Relaxed structures from a DFT study of Te on As's site at the antiphase boundary on (110) in InAs (F-43m)

They can include metastable forms and reference structures, such as a clean host or a free molecule. Learned potentials proposed many of the starting structures, and made any amorphous part.

A guest at one site (As63In64Te, charge +1), relaxed in r2SCAN:
128
Lattice="8.6396 -6.1091 0 8.6396 6.1091 0 0 0 34.6394" pbc="T T T"
In 10.8 -2.758 1.009
In 6.484 -2.75 1.029
As 4.318 -1.236 0.977
As 8.644 -1.229 0.979
As 12.956 -1.229 0.979
In 10.8 3.346 1.045
In 6.476 3.359 1.029
As 8.642 4.873 0.977
In 8.623 -5.818 3.114
In 4.337 0.291 3.114
In 8.637 0.312 3.109
In 12.964 0.312 3.109
As 6.484 -4.283 3.199
As 10.8 -4.311 3.172
As 6.477 1.826 3.199
As 10.8 1.826 3.224
In 10.8 -2.595 5.153
As 4.324 -1.232 5.274
As 8.606 -1.18 5.292
As 12.994 -1.18 5.292
As 8.636 4.877 5.274
In 6.483 -2.757 5.351
In 6.478 3.352 5.351
In 10.8 3.36 5.385
As 6.439 -4.365 7.525
Te 10.8 -4.369 7.535
As 6.521 1.744 7.525
As 10.8 1.736 7.532
In 4.524 -0.002 7.584
In 17.077 -0.001 7.584
In 8.666 0.142 7.587
In 12.934 0.142 7.587
As 6.491 -3.283 9.731
In 4.328 -1.717 9.735
In 8.603 -1.645 9.696
In 12.997 -1.645 9.696
As 6.469 2.826 9.731
As 10.8 2.841 9.723
In 8.633 4.392 9.735
As 10.8 -3.18 9.886
In 2.161 1.177 11.942
In 6.475 1.204 11.889
In 10.8 1.206 11.878
In 15.125 1.204 11.889
As 4.324 -0.322 11.964
As 8.636 -0.304 11.961
As 12.964 -0.304 11.961
As 8.637 5.788 11.964
As 6.484 -3.347 14.025
As 10.8 -3.338 14.045
As 6.477 2.762 14.025
As 10.8 2.756 14.023
In 4.319 -1.835 14.129
In 8.637 -1.82 14.124
In 12.963 -1.82 14.124
In 8.641 4.274 14.129
In 2.16 1.232 16.208
In 6.478 1.232 16.195
In 10.8 1.232 16.196
In 15.122 1.232 16.195
As 4.32 -0.292 16.257
As 8.639 -0.288 16.259
As 12.961 -0.288 16.259
As 8.641 5.817 16.257
As 6.481 -3.343 18.343
As 6.48 2.766 18.343
As 10.8 2.766 18.343
As 10.8 -3.341 18.35
In 4.321 -1.822 18.423
In 8.639 -1.82 18.423
In 12.961 -1.82 18.423
In 8.64 4.287 18.423
In 2.16 1.231 20.495
In 6.48 1.232 20.492
In 10.8 1.232 20.491
In 15.12 1.232 20.492
As 4.32 -0.289 20.575
As 8.64 -0.288 20.576
As 12.96 -0.288 20.576
As 8.64 5.82 20.575
As 6.481 -3.36 22.64
As 10.8 -3.359 22.641
As 6.48 2.749 22.64
As 10.8 2.749 22.64
In 4.32 -1.847 22.728
In 8.64 -1.846 22.728
In 12.96 -1.846 22.728
In 8.64 4.262 22.728
As 4.32 -0.194 24.85
As 8.64 -0.193 24.85
As 12.96 -0.193 24.85
In 2.16 1.379 24.898
In 6.48 1.38 24.898
In 10.8 1.38 24.898
In 15.12 1.38 24.898
As 8.64 5.915 24.85
In 6.481 -2.903 26.97
In 10.8 -2.902 26.968
As 4.32 -1.33 27.022
As 8.64 -1.329 27.022
As 12.96 -1.329 27.022
In 6.479 3.206 26.97
In 10.8 3.206 26.971
As 8.64 4.779 27.022
In 8.64 -5.786 29.142
In 4.321 0.323 29.142
In 8.64 0.325 29.142
In 12.96 0.325 29.142
As 6.481 -4.272 29.231
As 10.8 -4.273 29.228
As 6.48 1.837 29.231
As 10.8 1.837 29.233
As 4.321 -1.235 31.297
As 8.64 -1.232 31.298
As 12.96 -1.232 31.298
As 8.639 4.874 31.297
In 6.481 -2.756 31.377
In 10.8 -2.752 31.369
In 6.479 3.353 31.377
In 10.8 3.355 31.38
In 8.638 -5.814 33.449
In 4.322 0.295 33.449
In 8.642 0.3 33.449
In 12.958 0.3 33.449
As 6.481 -4.29 33.529
As 10.8 -4.295 33.513
As 6.48 1.819 33.529
As 10.8 1.822 33.532

A guest at one site (As63In64Te, charge +1), relaxed in r2SCAN:
128
Lattice="8.6396 -6.1091 0 8.6396 6.1091 0 0 0 34.6394" pbc="T T T"
As 8.64 -1.25 0.949
In 6.469 -2.765 1.039
In 10.812 -2.764 1.039
As 4.325 -1.233 0.96
As 12.955 -1.233 0.96
In 6.476 3.36 1.034
In 10.805 3.36 1.034
As 8.64 4.879 0.986
In 8.64 0.431 2.948
In 8.64 -5.828 3.139
In 4.33 0.266 3.109
In 12.951 0.266 3.109
As 6.469 -4.312 3.202
As 10.812 -4.312 3.201
As 6.451 1.85 3.223
As 10.83 1.85 3.223
As 4.286 -1.192 5.314
Te 8.64 -1.233 5.3
As 12.995 -1.192 5.314
As 8.64 4.908 5.314
In 6.278 -2.886 5.407
In 11.003 -2.886 5.407
In 6.504 3.38 5.399
In 10.777 3.38 5.399
As 6.463 1.75 7.546
As 10.817 1.75 7.546
In 8.64 -5.993 7.602
As 6.47 -4.426 7.572
As 10.811 -4.426 7.572
In 4.344 0.115 7.622
In 12.937 0.115 7.622
In 8.64 0.244 7.789
As 6.474 -3.269 9.735
As 10.807 -3.269 9.734
In 4.326 -1.682 9.713
In 8.64 -1.717 9.736
In 12.954 -1.682 9.713
As 6.476 2.861 9.736
As 10.804 2.861 9.736
In 8.64 4.434 9.705
In 2.159 1.201 11.885
In 6.48 1.209 11.878
In 10.8 1.209 11.878
In 15.122 1.201 11.885
As 4.323 -0.306 11.955
As 8.64 -0.309 11.962
As 12.958 -0.306 11.955
As 8.64 5.798 11.956
As 6.481 -3.342 14.019
As 10.8 -3.342 14.019
As 6.481 2.766 14.018
As 10.8 2.766 14.018
In 4.32 -1.823 14.117
In 8.64 -1.822 14.124
In 12.96 -1.823 14.117
In 8.64 4.285 14.119
In 2.161 1.236 16.187
In 6.48 1.236 16.186
In 10.801 1.236 16.187
In 15.12 1.236 16.187
As 4.32 -0.287 16.251
As 8.64 -0.285 16.256
As 12.96 -0.287 16.251
As 8.64 5.823 16.252
As 6.48 -3.34 18.337
As 10.8 -3.34 18.337
As 6.48 2.769 18.336
As 10.8 2.769 18.336
In 4.321 -1.818 18.414
In 8.64 -1.819 18.416
In 12.96 -1.818 18.414
In 8.64 4.291 18.414
In 2.161 1.234 20.483
In 6.48 1.235 20.483
In 10.8 1.235 20.483
In 15.12 1.234 20.483
As 4.321 -0.286 20.569
As 8.64 -0.286 20.57
As 12.96 -0.286 20.569
As 8.64 5.823 20.569
As 6.48 -3.358 22.634
As 10.8 -3.358 22.634
As 6.48 2.752 22.633
As 10.8 2.752 22.633
In 4.321 -1.844 22.719
In 8.64 -1.845 22.719
In 12.96 -1.844 22.719
In 8.64 4.265 22.719
As 4.321 -0.192 24.844
As 8.64 -0.192 24.843
As 12.96 -0.192 24.844
As 8.64 5.917 24.846
In 2.161 1.38 24.89
In 6.481 1.381 24.89
In 10.8 1.381 24.89
In 15.12 1.38 24.89
In 6.48 -2.903 26.964
In 10.8 -2.903 26.964
As 4.321 -1.329 27.016
As 8.64 -1.328 27.014
As 12.96 -1.329 27.016
In 6.48 3.207 26.963
In 10.8 3.207 26.963
As 8.64 4.781 27.018
In 8.64 -5.783 29.136
In 4.321 0.324 29.134
In 8.64 0.328 29.128
In 12.959 0.324 29.133
As 6.479 -4.271 29.228
As 10.801 -4.271 29.228
As 6.48 1.84 29.228
As 10.801 1.84 29.228
As 4.321 -1.233 31.293
As 8.64 -1.237 31.28
As 12.96 -1.233 31.292
As 8.64 4.878 31.294
In 6.479 -2.756 31.374
In 10.802 -2.756 31.374
In 6.481 3.357 31.374
In 10.799 3.356 31.374
In 8.64 -5.818 33.449
In 4.324 0.306 33.436
In 8.64 0.295 33.422
In 12.957 0.306 33.436
As 6.484 -4.291 33.529
As 10.797 -4.291 33.529
As 6.485 1.824 33.529
As 10.796 1.824 33.529

A guest at one site (As63In64Te, charge +1), relaxed in r2SCAN:
128
Lattice="8.6396 -6.1091 0 8.6396 6.1091 0 0 0 34.6394" pbc="T T T"
In 10.8 -2.643 0.867
In 6.488 -2.8 1.034
As 4.329 -1.269 0.958
As 8.608 -1.211 0.986
As 12.993 -1.211 0.986
In 6.473 3.309 1.034
As 8.632 4.841 0.958
In 10.8 3.322 1.061
In 8.449 -5.967 3.149
In 4.512 0.143 3.149
As 6.448 -4.274 3.244
In 8.664 0.294 3.155
In 12.937 0.294 3.155
As 6.513 1.835 3.244
As 10.8 1.829 3.245
Te 10.8 -4.29 3.252
As 8.609 -1.189 5.335
As 12.992 -1.189 5.335
In 6.487 -2.766 5.446
As 4.33 -1.241 5.359
In 6.473 3.343 5.445
In 10.8 3.356 5.418
As 8.631 4.868 5.359
In 10.8 -2.597 5.62
In 8.632 -5.966 7.625
As 6.483 -4.387 7.571
As 10.8 -4.391 7.586
In 4.329 0.143 7.625
In 8.637 0.152 7.626
In 12.964 0.153 7.626
As 6.478 1.722 7.571
As 10.8 1.724 7.551
As 6.482 -3.244 9.739
In 4.314 -1.681 9.702
In 8.643 -1.673 9.704
In 12.957 -1.673 9.703
As 6.479 2.865 9.739
As 10.8 2.851 9.729
In 8.647 4.428 9.702
As 10.8 -3.251 9.755
As 4.322 -0.305 11.949
In 2.161 1.206 11.888
In 6.48 1.212 11.875
In 10.8 1.211 11.876
In 15.121 1.212 11.875
As 8.639 5.805 11.949
As 8.64 -0.3 11.951
As 12.961 -0.301 11.951
As 6.481 -3.339 14.015
As 10.8 -3.337 14.019
As 6.48 2.771 14.015
As 10.8 2.772 14.014
In 4.321 -1.819 14.109
In 8.64 -1.818 14.11
In 12.961 -1.818 14.11
In 8.639 4.29 14.109
As 4.32 -0.283 16.246
As 8.64 -0.282 16.246
As 12.96 -0.282 16.247
In 2.161 1.239 16.182
In 6.48 1.239 16.18
In 10.8 1.24 16.179
In 15.12 1.239 16.18
As 8.64 5.826 16.246
As 6.481 -3.337 18.331
As 10.8 -3.337 18.332
As 6.48 2.772 18.331
As 10.8 2.772 18.331
In 4.321 -1.816 18.405
In 8.64 -1.815 18.406
In 12.96 -1.815 18.406
In 8.64 4.293 18.406
In 2.161 1.235 20.474
In 6.48 1.235 20.474
In 10.8 1.235 20.474
In 15.12 1.235 20.474
As 4.321 -0.285 20.563
As 8.64 -0.284 20.563
As 12.96 -0.284 20.563
As 8.64 5.824 20.563
As 6.481 -3.358 22.627
As 10.8 -3.357 22.625
As 6.48 2.751 22.627
As 10.8 2.751 22.627
In 4.321 -1.845 22.71
In 8.64 -1.844 22.71
In 12.96 -1.844 22.71
In 8.64 4.264 22.71
As 4.32 -0.195 24.839
As 8.64 -0.194 24.839
As 12.96 -0.194 24.839
As 8.64 5.914 24.839
In 2.161 1.377 24.877
In 6.48 1.378 24.88
In 10.8 1.379 24.881
In 15.121 1.378 24.88
In 10.8 -2.903 26.946
In 6.482 -2.906 26.953
As 4.321 -1.333 27.01
As 8.64 -1.331 27.011
As 12.96 -1.331 27.011
In 6.479 3.203 26.953
In 10.8 3.203 26.955
As 8.64 4.776 27.01
In 8.639 -5.79 29.127
In 4.322 0.319 29.127
In 8.641 0.323 29.127
In 12.959 0.322 29.127
As 6.481 -4.275 29.22
As 10.8 -4.279 29.207
As 6.48 1.834 29.22
As 10.8 1.836 29.222
In 10.8 -2.762 31.343
As 4.318 -1.24 31.288
As 8.644 -1.234 31.289
As 12.957 -1.234 31.289
As 8.643 4.869 31.288
In 6.484 -2.753 31.359
In 10.8 3.343 31.372
In 6.477 3.356 31.359
In 8.627 -5.825 33.439
In 4.334 0.284 33.439
In 8.637 0.299 33.438
In 12.964 0.299 33.438
As 6.484 -4.294 33.511
As 10.8 -4.313 33.493
As 6.477 1.816 33.511
As 10.8 1.816 33.533

A guest at one site (As63In64Te, charge +1), relaxed in r2SCAN:
128
Lattice="8.6396 -6.1091 0 8.6396 6.1091 0 0 0 34.6394" pbc="T T T"
As 4.288 -1.221 1.002
Te 8.64 -1.238 1.001
As 12.992 -1.221 1.002
As 8.64 4.882 1.004
In 6.288 -2.914 1.081
In 10.992 -2.915 1.081
In 6.504 3.346 1.076
In 10.776 3.346 1.076
In 8.64 -5.837 3.171
In 4.329 0.257 3.196
In 12.951 0.257 3.196
As 6.471 -4.321 3.287
As 10.809 -4.321 3.287
As 6.446 1.849 3.262
As 10.834 1.849 3.262
In 8.64 0.42 3.365
As 8.64 4.893 5.336
In 6.466 -2.744 5.441
In 10.814 -2.744 5.441
As 4.326 -1.217 5.358
As 8.64 -1.242 5.372
As 12.955 -1.217 5.358
In 6.476 3.384 5.445
In 10.804 3.384 5.445
In 8.64 -5.97 7.615
As 6.483 -4.391 7.556
As 10.797 -4.391 7.556
In 8.64 0.145 7.638
In 4.325 0.154 7.627
In 12.955 0.154 7.627
As 6.484 1.726 7.556
As 10.796 1.726 7.556
As 6.48 -3.252 9.728
As 10.801 -3.252 9.728
In 4.32 -1.678 9.695
In 8.64 -1.682 9.707
In 12.96 -1.678 9.695
As 6.481 2.86 9.73
As 10.799 2.86 9.73
In 8.64 4.432 9.696
As 4.321 -0.304 11.944
As 8.64 -0.302 11.95
As 12.96 -0.304 11.944
In 2.161 1.209 11.866
In 6.48 1.21 11.866
In 10.801 1.21 11.866
In 15.119 1.209 11.866
As 8.64 5.807 11.944
As 6.48 -3.34 14.008
As 10.8 -3.34 14.008
As 6.48 2.77 14.008
As 10.8 2.77 14.008
In 4.321 -1.819 14.102
In 8.64 -1.82 14.105
In 12.96 -1.819 14.102
In 8.64 4.29 14.101
As 4.321 -0.283 16.24
As 8.64 -0.283 16.241
As 12.96 -0.283 16.24
In 2.161 1.239 16.17
In 6.48 1.239 16.17
In 10.8 1.239 16.17
In 15.12 1.239 16.17
As 8.64 5.826 16.24
As 6.48 -3.338 18.325
As 10.8 -3.338 18.325
As 6.48 2.772 18.325
As 10.8 2.772 18.325
In 4.321 -1.815 18.397
In 8.64 -1.816 18.397
In 12.96 -1.815 18.397
In 8.64 4.294 18.397
In 2.161 1.236 20.466
In 6.481 1.237 20.466
In 10.8 1.237 20.466
In 15.12 1.236 20.466
As 4.321 -0.284 20.556
As 8.64 -0.284 20.555
As 12.96 -0.284 20.556
As 8.64 5.825 20.557
As 6.48 -3.357 22.621
As 10.8 -3.357 22.621
As 6.48 2.753 22.621
As 10.8 2.753 22.621
In 4.321 -1.844 22.7
In 8.64 -1.844 22.698
In 12.96 -1.844 22.7
In 8.64 4.266 22.702
As 4.321 -0.194 24.833
As 8.64 -0.192 24.827
As 12.959 -0.194 24.833
As 8.64 5.917 24.835
In 2.162 1.379 24.873
In 6.48 1.38 24.872
In 10.801 1.38 24.872
In 15.119 1.379 24.873
In 6.478 -2.906 26.948
In 10.803 -2.906 26.948
In 6.481 3.206 26.946
In 10.8 3.206 26.946
As 4.32 -1.328 27.006
As 8.64 -1.333 26.994
As 12.96 -1.328 27.006
As 8.64 4.779 27.006
In 8.64 -5.792 29.125
In 4.324 0.332 29.113
In 8.64 0.323 29.095
In 12.956 0.332 29.113
As 6.484 -4.273 29.219
As 10.797 -4.273 29.219
As 6.484 1.842 29.218
As 10.796 1.842 29.218
As 8.64 -1.251 31.253
As 4.325 -1.233 31.272
As 12.955 -1.233 31.272
As 8.64 4.878 31.295
In 6.469 -2.763 31.365
In 10.812 -2.763 31.365
In 6.475 3.362 31.361
In 10.805 3.362 31.361
In 8.64 0.424 33.267
In 4.329 0.261 33.436
In 12.951 0.261 33.436
In 8.64 -5.838 33.465
As 6.471 -4.317 33.512
As 10.809 -4.317 33.512
As 6.451 1.845 33.533
As 10.829 1.845 33.533
